Relaxed crystal structures

ZnIn2Se4 (I-4), relaxed in r2SCAN+rVV10:
{"group": "I-4", "cell": {"a": 5.703, "c": 11.534}, "sites": [["Zn", "2a", 0, 0, 0], ["In", "2b", 0, 0, 0.5], ["In", "2c", 0, 0.5, 0.25], ["Se", "8g", 0.2634, 0.2153, 0.1315]]}

ZnIn2Se4 (I-42m), relaxed in r2SCAN+rVV10:
{"group": "I-42m", "cell": {"a": 5.763, "c": 11.343}, "sites": [["Zn", "2a", 0, 0, 0], ["In", "4d", 0, 0.5, 0.25], ["Se", "8i", 0.262, 0.262, 0.1082]]}

CdSc2Se4 (Fd-3m), relaxed in r2SCAN+rVV10:
{"group": "Fd-3m", "origin": 2, "cell": {"a": 11.23}, "sites": [["Cd", "8a", 0.125, 0.125, 0.125], ["Sc", "16d", 0.5, 0.5, 0.5], ["Se", "32e", 0.2596, 0.2596, 0.2596]]}

Y2CdSe4 (Fd-3m), relaxed in r2SCAN+rVV10:
{"group": "Fd-3m", "origin": 2, "cell": {"a": 11.681}, "sites": [["Cd", "8a", 0.125, 0.125, 0.125], ["Y", "16d", 0.5, 0.5, 0.5], ["Se", "32e", 0.2562, 0.2562, 0.2562]]}

Hg2SiSe4 (I-4), relaxed in r2SCAN+rVV10:
{"group": "I-4", "cell": {"a": 5.68, "c": 11.208}, "sites": [["Si", "2a", 0, 0, 0], ["Hg", "2b", 0, 0, 0.5], ["Hg", "2c", 0, 0.5, 0.25], ["Se", "8g", 0.2534, 0.1846, 0.1283]]}
